Relaxed crystal structures

Cs2NaI (R-3m), relaxed in r2SCAN:
{"group": "R-3m", "cell": {"a": 5.574, "c": 31.72}, "sites": [["I", "3a", 0, 0, 0], ["Na", "3b", 0, 0, 0.5], ["Cs", "6c", 0, 0, 0.263]]}

Cs4NaI3 (Pm-3m), relaxed in r2SCAN:
{"group": "Pm-3m", "cell": {"a": 7.966}, "sites": [["Na", "1a", 0, 0, 0], ["I", "3c", 0, 0.5, 0.5], ["Cs", "3d", 0.5, 0, 0], ["Cs", "1b", 0.5, 0.5, 0.5]]}

CsSnIBr2 (P4/mbm), relaxed in r2SCAN:
{"group": "P4/mbm", "cell": {"a": 8.105, "c": 6.297}, "sites": [["Sn", "2a", 0, 0, 0], ["I", "2b", 0, 0, 0.5], ["Cs", "2c", 0, 0.5, 0.5], ["Br", "4g", 0.1905, 0.6905, 0]]}

CsTlI4 (I-4), relaxed in r2SCAN:
{"group": "I-4", "cell": {"a": 9.573, "c": 6.498}, "sites": [["Cs", "2a", 0, 0, 0], ["Tl", "2c", 0, 0.5, 0.25], ["I", "8g", 0.2092, 0.375, 1.0093]]}

CsFeI4 (I-4), relaxed in r2SCAN:
{"group": "I-4", "cell": {"a": 9.315, "c": 6.306}, "sites": [["Cs", "2a", 0, 0, 0], ["Fe", "2c", 0, 0.5, 0.25], ["I", "8g", 0.198, 0.3915, 0.0212]]}

CsTaI6 (R-3), relaxed in r2SCAN:
{"group": "R-3", "cell": {"a": 11.076, "c": 9.927}, "sites": [["Ta", "3a", 0, 0, 0], ["Cs", "3b", 0, 0, 0.5], ["I", "18f", 0.1733, 0.2237, 0.1608]]}

CsGaSn5 (I-4m2), relaxed in PBE:
{"group": "I-4m2", "cell": {"a": 8.118, "c": 7.982}, "sites": [["Cs", "2a", 0, 0, 0], ["Ga", "2c", 0, 0.5, 0.25], ["Sn", "2d", 0, 0.5, 0.75], ["Sn", "8i", 0.2535, 0, 0.5147]]}

CsI3 (R-3m), relaxed in PBE:
{"group": "R-3m", "cell": {"a": 7.131, "c": 14.169}, "sites": [["Cs", "3a", 0, 0, 0], ["I", "3b", 0, 0, 0.5], ["I", "6c", 0, 0, 0.2922]]}

CsSiI3 (R3m), relaxed in PBE:
{"group": "R3m", "cell": {"a": 8.409, "c": 10.907}, "sites": [["Cs", "3a", 0, 0, 0], ["Si", "3a", 0, 0, 0.4654], ["I", "9b", 0.1604, 0.3208, 0.3445]]}

CsI2Br (R3m), relaxed in r2SCAN:
{"group": "R3m", "cell": {"a": 6.818, "c": 13.428}, "sites": [["Cs", "3a", 0, 0, 0], ["I", "3a", 0, 0, 0.3002], ["I", "3a", 0, 0, 0.5146], ["Br", "3a", 0, 0, 0.7211]]}
